Relaxed point defects in Ag2AlBS4 (I-4)

Each is one defect in a periodic cell, named by the atoms that it adds and removes. Nearby atoms may have rearranged, and its site needn't be the most stable one. Unless it was free, the lattice is the bulk crystal's, which may come from another functional.

One interstitial Pd atom (Ag12Al6B6PdS24, charge +2), loosely relaxed in r2SCAN:
49
Lattice="-8.3845 2.7948 -4.7732 -2.7948 8.3845 4.7732 2.7948 8.3845 -4.7732" pbc="T T T"
Ag -5.575 8.252 -7.236
Ag -5.566 13.871 -7.202
S -4.057 10.132 -6.208
S -7.163 12.18 -6.05
S -7.202 6.636 -6.042
Al -5.588 5.557 -4.868
Ag -2.732 8.545 -4.858
Al 0.03 11.129 -4.766
Al -5.534 11.172 -4.844
Ag -2.937 14.028 -4.839
Ag -8.381 8.431 -4.742
S -6.567 4.007 -3.553
Pd -2.477 5.776 -3.649
S -4.488 7.132 -3.635
S -6.515 9.586 -3.565
S -6.55 15.201 -3.571
S 1.068 7.125 -3.471
S -0.989 9.59 -3.48
S -4.529 12.698 -3.496
Ag -8.411 11.078 -2.588
B -5.588 2.748 -2.487
B -5.628 13.901 -2.484
B -5.521 8.4 -2.436
B 0.043 8.371 -2.431
Ag -2.761 11.139 -2.388
Ag -2.898 16.655 -2.316
S -6.939 12.888 -1.5
S -1.283 1.751 -1.363
S -6.806 7.369 -1.436
S -1.204 12.955 -1.37
S -9.927 9.425 -1.344
S -4.36 9.432 -1.313
S -4.432 3.716 -1.204
Ag -3.032 5.725 -1.159
S -1.231 7.421 -1.226
S -4.47 14.868 -1.186
Al -8.333 8.39 -0.091
Ag -5.686 11.273 -0.064
Al -2.825 8.489 0.028
Ag -0.002 11.209 -0.031
Al -2.68 13.986 -0.047
S -3.748 12.357 1.106
S -3.823 6.815 1.248
S -1.742 4.323 1.28
S -7.302 9.904 1.262
S -1.782 10.013 1.301
B -2.759 5.572 2.353
B -2.806 11.187 2.425
Ag -2.806 8.405 4.731

One interstitial Pd atom (Ag12Al6B6PdS24, charge +4), loosely relaxed in r2SCAN:
49
Lattice="-8.3845 2.7948 -4.7732 -2.7948 8.3845 4.7732 2.7948 8.3845 -4.7732" pbc="T T T"
Ag -5.57 11.243 -9.455
Ag -5.545 8.477 -7.269
Ag -5.54 13.914 -7.154
S -3.979 10.17 -6.068
S -7.154 12.214 -6.032
S -7.076 6.812 -5.934
Ag -2.781 8.415 -4.771
Al -5.557 11.184 -4.772
Al -5.553 5.715 -4.664
Al -0.024 11.229 -4.691
Ag -2.814 13.913 -4.74
Ag -8.4 13.969 -4.683
Ag -8.389 8.515 -4.613
S -6.517 4.014 -3.494
S 1.02 7.178 -3.508
S -1.035 9.626 -3.463
S -6.588 15.252 -3.518
S -6.543 9.637 -3.4
S -4.558 12.724 -3.435
S -4.465 7.219 -3.345
Ag -2.939 16.237 -2.652
Ag -8.409 11.174 -2.468
Ag -2.714 5.648 -2.36
B 0.029 8.412 -2.392
Ag -2.743 11.225 -2.378
B -5.603 13.996 -2.435
B -5.534 2.822 -2.323
B -5.564 8.394 -2.29
B 0.05 13.949 -2.315
S -6.998 13.111 -1.435
S -4.291 3.864 -1.306
S -6.785 7.343 -1.267
S -1.176 7.363 -1.287
S -1.206 12.941 -1.255
S -1.163 1.85 -1.231
S -9.939 9.456 -1.249
S -4.295 9.486 -1.168
S -4.437 14.931 -1.205
Ag -6.279 11.153 -0.421
Al -8.355 8.389 -0.037
Al -2.689 8.363 0.047
Al -2.776 13.959 0.008
Pd -4.517 10.011 1.246
S -3.738 6.734 1.257
S -1.712 4.346 1.379
S -7.248 9.832 1.411
S -1.765 10.011 1.411
S -3.804 12.414 1.409
B -2.683 11.363 2.608

One interstitial Pd atom (Ag12Al6B6PdS24), loosely relaxed in r2SCAN:
49
Lattice="-8.3845 2.7948 -4.7732 -2.7948 8.3845 4.7732 2.7948 8.3845 -4.7732" pbc="T T T"
Ag -5.579 13.915 -7.156
Ag -4.626 8.404 -7.094
S -7.224 12.287 -6.044
S -7.368 6.427 -5.936
S -3.897 10.346 -5.938
Al -5.582 5.584 -4.839
Ag -2.71 8.332 -4.82
Al -5.655 11.219 -4.823
Ag -2.846 13.985 -4.803
Ag -8.284 2.836 -4.742
S -6.473 15.045 -3.658
S -4.569 7.151 -3.571
S 0.91 7.404 -3.609
S -6.612 9.607 -3.568
S -6.55 4.05 -3.492
S -1.121 9.762 -3.475
S -4.537 12.663 -3.485
Ag -2.677 5.629 -2.494
B -5.592 8.371 -2.468
B -5.512 2.873 -2.391
B -0.081 8.535 -2.427
Ag -8.408 11.069 -2.414
B -5.535 13.891 -2.417
B -0.027 13.95 -2.381
Ag -2.905 16.627 -2.361
Pd 1.168 5.559 -2.343
Ag -2.841 11.21 -2.299
S -4.264 3.933 -1.367
S -6.834 7.365 -1.384
S -1.309 7.46 -1.362
S -6.887 12.936 -1.403
S -1.38 1.63 -1.302
S -9.974 9.382 -1.261
S -4.399 9.382 -1.334
S -1.256 12.95 -1.284
S -4.343 14.858 -1.237
Ag -5.721 11.139 -0.112
Al -2.817 2.834 -0.029
Al -8.347 8.386 -0.048
Al -2.878 8.363 -0.019
Ag -0.196 5.746 0.085
Ag -0.168 11.207 0.109
Al -2.746 13.885 0.147
S -3.915 12.239 1.231
S -1.78 4.323 1.327
S -3.841 6.787 1.283
S -1.853 9.841 1.34
S -7.365 9.919 1.314
B -2.939 11.023 2.405

One interstitial Pd atom (Ag12Al6B6PdS24, charge +1, atomic moments summing to 0.8 μB), loosely relaxed in r2SCAN:
49
Lattice="-8.3845 2.7948 -4.7732 -2.7948 8.3845 4.7732 2.7948 8.3845 -4.7732" pbc="T T T"
Ag -5.592 13.937 -7.156
Ag -4.614 8.389 -7.063
S -7.221 12.258 -6.077
S -3.956 10.331 -5.94
S -7.333 6.371 -5.849
Al -5.521 5.56 -4.757
Ag -2.725 8.368 -4.804
Al -5.684 11.229 -4.791
Ag -2.848 13.974 -4.799
S -6.549 15.033 -3.656
S 0.922 7.344 -3.63
S -6.58 4.041 -3.473
S -4.562 7.193 -3.541
S -6.632 9.621 -3.53
S -1.101 9.73 -3.489
S -4.546 12.674 -3.481
Ag -2.807 5.624 -2.459
Ag -2.886 16.652 -2.478
B -5.55 2.848 -2.393
Pd 1.138 5.398 -2.43
B -5.61 8.398 -2.425
B -0.083 8.494 -2.438
Ag -8.393 11.115 -2.368
B -5.568 13.891 -2.429
Ag -2.842 11.171 -2.31
S -6.833 7.362 -1.357
S -1.299 7.425 -1.375
S -1.387 1.641 -1.342
S -4.305 3.888 -1.349
S -9.98 9.38 -1.282
S -4.409 9.417 -1.277
S -6.837 12.912 -1.331
S -1.252 12.945 -1.33
S -4.394 14.938 -1.309
Al -8.375 8.375 -0.06
Al -2.777 13.977 -0.055
Al -2.815 2.824 -0.031
Al -2.852 8.367 -0.024
Ag -11.099 11.226 -0.007
Ag -0.185 11.172 0.043
Ag -0.144 5.74 0.057
Ag -5.589 11.219 0.062
S -3.828 6.781 1.248
S -1.768 4.329 1.294
S -1.821 9.847 1.344
S -7.397 9.924 1.291
S -3.76 12.416 1.355
B -2.81 5.569 2.355
B -2.873 11 2.448
